Relaxed structures: I4/mmm Pt2Si(101) on Pm-3m ThTe(110)

6 cells of Pt2Si(101) on 4 of ThTe(110), with [010] along [001]; the film is strained by +1.8% and −2.2% in the plane and +0.6% along its normal. The learned potential PET-MAD placed the film on the substrate, for up to three pairs of terminations. DFT then relaxed up to 6 Å on each side of the interface, with the rest of the substrate held and the rest of the film rigid, and the same atoms of each slab alone.

The interface (48 Pt, 24 Si, 20 Te and 20 Th atoms), relaxed in r2SCAN+rVV10:
112
Lattice="3.852 0 0 0 21.7901 0 0 0 38.4" pbc="T T F"
Te 1.916 2.73 6.89
Te 1.916 8.178 6.89
Te 1.916 13.625 6.89
Te 1.916 19.073 6.89
Th 3.838 0.008 7.228
Th 3.838 5.456 7.228
Th 3.838 10.903 7.228
Th 3.838 16.351 7.228
Th 3.847 2.727 9.706
Th 3.847 8.175 9.706
Th 3.847 13.622 9.706
Th 3.847 19.07 9.706
Te 1.92 0.001 9.764
Te 1.92 5.449 9.764
Te 1.92 10.896 9.764
Te 1.92 16.344 9.764
Th 0 0 12.443
Te 1.926 2.724 12.443
Th 0 5.448 12.443
Te 1.926 8.171 12.443
Th 0 10.895 12.443
Te 1.926 13.619 12.443
Th 0 16.343 12.443
Te 1.926 19.066 12.443
Te 1.925 0.067 15.108
Th 0.001 2.782 15.107
Te 1.926 5.456 15.072
Th 0.002 8.127 15.103
Te 1.927 10.854 15.149
Te 1.927 16.336 15.147
Th 0.002 13.577 15.247
Th 0.001 19.084 15.211
Te 1.928 2.864 17.666
Te 1.929 8.08 17.666
Te 1.928 19.47 17.741
Te 1.929 13.366 17.798
Th 0.001 0.248 18.105
Th 0.004 10.628 18.134
Th 0.007 5.583 18.5
Th 1.935 16.428 18.523
Pt 1.935 11.974 20.225
Pt 0.009 8.475 20.413
Pt 1.936 19.27 20.388
Pt 1.935 4.889 20.547
Pt 0.009 15.706 20.495
Pt 0.009 1.146 20.694
Si 0.009 3.57 21.12
Si 1.935 7.286 21.119
Si 1.935 14.37 21.099
Si 0.009 18.097 21.137
Si 1.935 21.65 21.099
Si 0.01 10.89 21.211
Pt 1.935 9.697 22.018
Pt 0.009 13.254 21.972
Pt 1.935 16.922 22.038
Pt 0.009 20.476 22.032
Pt 1.935 2.467 22.065
Pt 0.009 6.104 22.054
Pt 1.935 -0.001 23.601
Pt 0.009 3.686 23.623
Pt 1.935 7.299 23.63
Pt 1.935 14.526 23.59
Pt 0.009 18.137 23.647
Pt 0.009 10.902 23.654
Si 0.009 13.288 24.45
Si 1.935 2.405 24.469
Si 0.009 6.042 24.473
Si 1.935 9.645 24.46
Si 1.935 16.908 24.468
Si 0.009 20.545 24.463
Pt 0.009 1.138 25.28
Pt 1.935 4.77 25.28
Pt 0.009 8.402 25.28
Pt 1.935 12.033 25.28
Pt 0.009 15.665 25.28
Pt 1.935 19.297 25.28
Pt 1.935 2.271 26.918
Pt 0.009 5.902 26.918
Pt 1.935 9.534 26.918
Pt 0.009 13.166 26.918
Pt 1.935 16.797 26.918
Pt 0.009 20.429 26.918
Si 0.01 1.01 27.73
Si 1.936 4.642 27.73
Si 0.01 8.274 27.73
Si 1.936 11.905 27.73
Si 0.01 15.537 27.73
Si 1.936 19.169 27.73
Pt 0.009 3.38 28.58
Pt 1.935 7.012 28.58
Pt 0.009 10.644 28.58
Pt 1.935 14.275 28.58
Pt 0.009 17.907 28.58
Pt 1.935 21.539 28.58
Pt 0.008 0.989 30.149
Pt 1.934 4.62 30.149
Pt 0.008 8.252 30.149
Pt 1.934 11.884 30.149
Pt 0.008 15.515 30.149
Pt 1.934 19.147 30.149
Si 0.007 3.469 31.118
Si 1.933 7.101 31.118
Si 0.007 10.733 31.118
Si 1.933 14.364 31.118
Si 0.007 17.996 31.118
Si 1.933 21.628 31.118
Pt 1.932 2.219 31.611
Pt 0.006 5.851 31.611
Pt 1.932 9.482 31.611
Pt 0.006 13.114 31.611
Pt 1.932 16.746 31.611
Pt 0.006 20.377 31.611

The strained slab of I4/mmm Pt2Si(101) alone (48 Pt and 24 Si atoms), relaxed in r2SCAN+rVV10:
72
Lattice="3.852 0 0 0 21.7901 0 0 0 25.6" pbc="T T F"
Pt 0.013 1.198 7.279
Pt 1.939 4.829 7.279
Pt 0.013 8.461 7.279
Pt 1.939 12.093 7.279
Pt 0.013 15.724 7.279
Pt 1.939 19.356 7.279
Si 0.013 3.587 7.809
Si 1.939 7.218 7.809
Si 0.013 10.85 7.809
Si 1.939 14.482 7.809
Si 0.013 18.113 7.809
Si 1.939 21.745 7.809
Pt 1.939 2.418 8.733
Pt 0.013 6.05 8.733
Pt 1.939 9.681 8.733
Pt 0.013 13.313 8.733
Pt 1.939 16.945 8.733
Pt 0.013 20.576 8.733
Pt 1.939 0.019 10.322
Pt 0.013 3.651 10.322
Pt 1.939 7.282 10.322
Pt 0.013 10.914 10.322
Pt 1.939 14.546 10.322
Pt 0.013 18.178 10.322
Si 1.939 2.4 11.164
Si 0.013 6.031 11.164
Si 1.939 9.663 11.164
Si 0.013 13.295 11.164
Si 1.939 16.927 11.164
Si 0.013 20.558 11.164
Pt 0.013 1.146 11.983
Pt 1.939 4.778 11.983
Pt 0.013 8.409 11.983
Pt 1.939 12.041 11.983
Pt 0.013 15.673 11.983
Pt 1.939 19.304 11.983
Pt 1.939 2.278 13.621
Pt 0.013 5.91 13.621
Pt 1.939 9.542 13.621
Pt 0.013 13.173 13.621
Pt 1.939 16.805 13.621
Pt 0.013 20.437 13.621
Si 0.014 1.018 14.433
Si 1.94 4.649 14.433
Si 0.014 8.281 14.433
Si 1.94 11.913 14.433
Si 0.014 15.545 14.433
Si 1.94 19.176 14.433
Pt 0.013 3.388 15.283
Pt 1.939 7.02 15.283
Pt 0.013 10.651 15.283
Pt 1.939 14.283 15.283
Pt 0.013 17.915 15.283
Pt 1.939 21.547 15.283
Pt 0.012 0.996 16.852
Pt 1.938 4.628 16.852
Pt 0.012 8.26 16.852
Pt 1.938 11.891 16.852
Pt 0.012 15.523 16.852
Pt 1.938 19.155 16.852
Si 0.011 3.477 17.82
Si 1.937 7.109 17.82
Si 0.011 10.74 17.82
Si 1.937 14.372 17.82
Si 0.011 18.004 17.82
Si 1.937 21.635 17.82
Pt 1.936 2.227 18.314
Pt 0.01 5.858 18.314
Pt 1.936 9.49 18.314
Pt 0.01 13.122 18.314
Pt 1.936 16.753 18.314
Pt 0.01 20.385 18.314
